Relaxed structures: P63mc AlN(11-20) on F-43m BeSe(110)

2 cells of AlN(11-20) on 3 of BeSe(110), with [0001] along [001]; the film is strained by +3.7% and +1.8% in the plane and −1.1% along its normal. The learned potential PET-MAD placed the film on the substrate, for up to three pairs of terminations. DFT then relaxed up to 6 Å on each side of the interface, with the rest of the substrate held and the rest of the film rigid, and the same atoms of each slab alone.

The interface (48 Al, 30 Be, 48 N and 30 Se atoms), relaxed in r2SCAN+rVV10:
156
Lattice="0 5.1555 0 -10.9365 0 0 0 0 50.4" pbc="T T F"
Se -10.934 1.208 7.62
Se -7.289 1.208 7.62
Se -3.643 1.208 7.62
Be -9.112 2.209 8.168
Be -5.466 2.209 8.168
Be -1.821 2.209 8.168
Be -10.934 0.011 9.498
Be -7.288 0.011 9.498
Be -3.643 0.011 9.498
Se -9.112 3.871 9.56
Se -5.467 3.871 9.56
Se -1.821 3.871 9.56
Se -7.29 1.28 11.367
Se -3.645 1.28 11.367
Se 0.001 1.28 11.367
Be -9.112 2.573 11.389
Be -5.467 2.573 11.389
Be -1.821 2.573 11.389
Be -7.291 0 13.188
Be -3.646 0 13.188
Be 0 0 13.188
Se -9.114 3.867 13.188
Se -5.468 3.867 13.188
Se -1.823 3.867 13.188
Se -7.291 1.289 15.011
Se -3.646 1.289 15.011
Se 0 1.289 15.011
Be -9.114 2.578 15.011
Be -5.468 2.578 15.011
Be -1.823 2.578 15.011
Be -7.291 0 16.834
Be -3.646 0 16.834
Be 0 0 16.834
Se -9.114 3.867 16.834
Se -5.468 3.867 16.834
Se -1.823 3.867 16.834
Se -7.291 1.289 18.657
Se -3.646 1.289 18.657
Se 0 1.289 18.657
Be -9.114 2.578 18.657
Be -5.468 2.578 18.657
Be -1.823 2.578 18.657
Se -5.473 3.918 20.376
Be -7.307 0.009 20.479
Be -3.615 0.001 20.493
Be -0.017 0.005 20.519
Se -1.813 3.847 20.513
Se -9.123 3.883 20.465
Be -5.519 2.466 21.976
Be -9.065 2.475 22.153
Se -7.283 1.213 22.331
Se -3.704 1.337 22.3
Se -10.905 1.306 22.396
Be -1.869 2.656 22.426
Se -5.298 3.657 23.786
Se -2.019 4.401 23.99
Se -9.156 3.506 24.136
Be -10.377 0.195 24.335
Be -4.026 0.19 24.355
Be -7.14 3.185 24.72
N -10.349 0.544 25.941
N -4.738 0.622 25.91
Al -4.861 2.491 26.015
Al -10.316 2.401 26.118
N -6.619 3.149 26.232
Al -1.121 4.852 26.168
Al -6.411 5.008 26.223
N -0.967 3.083 26.391
N -7.55 0.528 27.512
N -3.892 3.114 27.503
Al -9.384 5.005 27.46
Al -3.849 5.048 27.507
N -2.102 0.503 27.571
Al -2.066 2.424 27.602
Al -7.578 2.453 27.64
N -9.314 3.082 27.585
N -10.3 0.494 29.036
N -4.842 0.509 29.036
Al -10.331 2.454 29.08
Al -4.828 2.463 29.071
N -6.627 3.089 29.139
Al -6.647 5.02 29.113
Al -1.179 4.997 29.107
N -1.194 3.075 29.187
N -7.587 0.507 30.616
N -2.123 0.501 30.63
Al -7.583 2.449 30.643
N -9.384 3.079 30.624
N -3.923 3.081 30.617
Al -9.4 5.021 30.603
Al -3.921 5.023 30.612
Al -2.118 2.436 30.657
N -10.321 0.503 32.159
N -4.853 0.503 32.159
Al -10.314 2.445 32.158
Al -4.846 2.445 32.158
N -6.653 3.08 32.159
N -1.184 3.08 32.159
Al -6.659 5.022 32.159
Al -1.191 5.022 32.159
N -7.587 0.503 33.692
N -2.119 0.503 33.692
Al -7.58 2.445 33.691
Al -2.112 2.445 33.691
N -9.387 3.08 33.692
N -3.918 3.08 33.692
Al -9.393 5.022 33.692
Al -3.925 5.022 33.692
N -10.321 0.503 35.225
N -4.853 0.503 35.225
Al -10.314 2.445 35.225
Al -4.846 2.445 35.225
N -6.653 3.08 35.225
N -1.184 3.08 35.225
Al -6.659 5.022 35.225
Al -1.191 5.022 35.225
N -7.587 0.503 36.758
N -2.119 0.503 36.758
Al -7.58 2.445 36.758
Al -2.112 2.445 36.758
N -9.387 3.08 36.758
N -3.918 3.08 36.758
Al -9.393 5.022 36.758
Al -3.925 5.022 36.758
N -10.324 0.505 38.289
N -4.856 0.505 38.289
Al -10.316 2.444 38.288
Al -4.848 2.444 38.288
N -6.651 3.082 38.289
N -1.183 3.082 38.289
Al -6.658 5.021 38.287
Al -1.19 5.021 38.287
N -7.579 0.5 39.819
N -2.111 0.5 39.819
Al -7.585 2.446 39.801
Al -2.117 2.446 39.801
N -9.395 3.08 39.819
N -3.927 3.08 39.819
Al -9.391 5.024 39.801
Al -3.923 5.024 39.801
N -10.327 0.517 41.371
N -4.858 0.517 41.371
Al -10.329 2.458 41.402
Al -4.861 2.458 41.402
N -6.649 3.095 41.37
N -1.181 3.095 41.37
Al -6.647 5.035 41.404
Al -1.179 5.035 41.404
Al -7.763 2.341 42.666
Al -2.295 2.341 42.666
Al -9.214 4.919 42.666
Al -3.746 4.919 42.666
N -7.617 0.569 42.825
N -2.149 0.569 42.825
N -9.36 3.146 42.825
N -3.892 3.146 42.825

The strained slab of P63mc AlN(11-20) alone (48 Al and 48 N atoms), relaxed in r2SCAN+rVV10:
96
Lattice="0 5.1555 0 -10.9365 0 0 0 0 30.24" pbc="T T F"
N -10.359 0.607 6.741
N -4.891 0.607 6.741
N -6.634 3.185 6.741
N -1.165 3.185 6.741
Al -10.501 2.384 6.902
Al -5.033 2.384 6.902
Al -6.492 4.962 6.902
Al -1.023 4.962 6.902
N -7.6 0.558 8.206
N -2.132 0.558 8.206
Al -7.601 2.5 8.169
Al -2.133 2.499 8.169
N -9.392 3.136 8.206
N -3.924 3.135 8.206
Al -9.391 5.077 8.169
Al -3.923 5.077 8.169
N -10.324 0.542 9.756
N -4.856 0.542 9.756
Al -10.326 2.487 9.77
Al -4.858 2.487 9.77
N -6.668 3.119 9.756
N -1.2 3.12 9.756
Al -6.666 5.065 9.77
Al -1.198 5.065 9.77
N -7.599 0.546 11.29
N -2.131 0.546 11.29
Al -7.589 2.487 11.284
Al -2.121 2.487 11.284
N -9.393 3.124 11.289
N -3.925 3.124 11.289
Al -9.403 5.065 11.285
Al -3.934 5.065 11.285
N -10.33 0.544 12.821
N -4.862 0.544 12.821
Al -10.323 2.486 12.82
Al -4.855 2.486 12.82
N -6.661 3.121 12.82
N -1.193 3.121 12.82
Al -6.668 5.063 12.821
Al -1.2 5.063 12.821
N -7.596 0.544 14.354
N -2.128 0.544 14.354
Al -7.589 2.486 14.353
Al -2.121 2.486 14.353
N -9.396 3.121 14.354
N -3.927 3.121 14.354
Al -9.402 5.063 14.354
Al -3.934 5.063 14.354
N -10.33 0.544 15.887
N -4.862 0.544 15.887
Al -10.323 2.486 15.886
Al -4.855 2.486 15.886
N -6.661 3.121 15.887
N -1.193 3.121 15.887
Al -6.668 5.063 15.887
Al -1.2 5.063 15.887
N -7.596 0.544 17.42
N -2.128 0.544 17.42
Al -7.589 2.486 17.419
Al -2.121 2.486 17.419
N -9.396 3.121 17.42
N -3.927 3.121 17.42
Al -9.402 5.063 17.42
Al -3.934 5.063 17.42
Al -10.325 2.486 18.949
Al -4.857 2.486 18.949
Al -6.667 5.063 18.949
Al -1.199 5.063 18.949
N -10.333 0.546 18.95
N -4.864 0.546 18.95
N -6.66 3.123 18.951
N -1.191 3.123 18.951
N -7.588 0.542 20.481
N -2.12 0.542 20.481
Al -7.594 2.487 20.463
Al -2.126 2.487 20.463
N -9.404 3.121 20.48
N -3.936 3.121 20.48
Al -9.4 5.066 20.463
Al -3.932 5.066 20.463
N -10.335 0.558 22.032
N -4.867 0.558 22.032
N -6.658 3.136 22.032
N -1.19 3.136 22.032
Al -10.338 2.499 22.064
Al -4.869 2.499 22.064
Al -6.656 5.077 22.065
Al -1.187 5.077 22.065
Al -7.772 2.383 23.327
Al -2.304 2.383 23.327
Al -9.223 4.961 23.328
Al -3.755 4.961 23.328
N -7.626 0.61 23.487
N -2.157 0.61 23.487
N -9.369 3.188 23.487
N -3.901 3.188 23.487
